Relaxed crystal structures

LiCdBi (F-43m), relaxed in r2SCAN+rVV10:
{"group": "F-43m", "cell": {"a": 6.816}, "sites": [["Li", "4a", 0, 0, 0], ["Cd", "4b", 0.5, 0.5, 0.5], ["Bi", "4c", 0.25, 0.25, 0.25]]}

LiMgBi (F-43m), relaxed in r2SCAN+rVV10:
{"group": "F-43m", "cell": {"a": 6.752}, "sites": [["Li", "4a", 0, 0, 0], ["Mg", "4b", 0.5, 0.5, 0.5], ["Bi", "4c", 0.25, 0.25, 0.25]]}

LiBaBi (P63/mmc), relaxed in r2SCAN+rVV10:
{"group": "P6_3/mmc", "cell": {"a": 4.989, "c": 9.189}, "sites": [["Ba", "2a", 0, 0, 0], ["Li", "2d", "1/3", "2/3", 0.75], ["Bi", "2c", "1/3", "2/3", 0.25]]}

CsLiPt (P63/mmc), relaxed in r2SCAN+rVV10:
{"group": "P6_3/mmc", "cell": {"a": 4.346, "c": 10.191}, "sites": [["Cs", "2a", 0, 0, 0], ["Li", "2d", "1/3", "2/3", 0.75], ["Pt", "2c", "1/3", "2/3", 0.25]]}

LiBaBi (Pnma), relaxed in r2SCAN+rVV10:
{"group": "Pnma", "cell": {"a": 8.57, "b": 5.091, "c": 8.794}, "sites": [["Li", "4c", 0.1615, 0.25, 0.0762], ["Ba", "4c", 0.0004, 0.25, 0.709], ["Bi", "4c", 0.2837, 0.25, 0.4077]]}

LiCaBi (F-43m), relaxed in r2SCAN+rVV10:
{"group": "F-43m", "cell": {"a": 7.191}, "sites": [["Li", "4a", 0, 0, 0], ["Ca", "4b", 0.5, 0.5, 0.5], ["Bi", "4c", 0.25, 0.25, 0.25]]}

LiCaBi (P-62m), relaxed in r2SCAN+rVV10:
{"group": "P-62m", "cell": {"a": 7.661, "c": 4.627}, "sites": [["Li", "3f", 0.2366, 0, 0], ["Ca", "3g", 0.5749, 0, 0.5], ["Bi", "2c", "1/3", "2/3", 0], ["Bi", "1b", 0, 0, 0.5]]}

LiCaBi (P4/nmm), relaxed in r2SCAN+rVV10:
{"group": "P4/nmm", "origin": 2, "cell": {"a": 4.594, "c": 7.424}, "sites": [["Li", "2a", 0.75, 0.25, 0], ["Ca", "2c", 0.25, 0.25, 0.672], ["Bi", "2c", 0.25, 0.25, 0.2368]]}
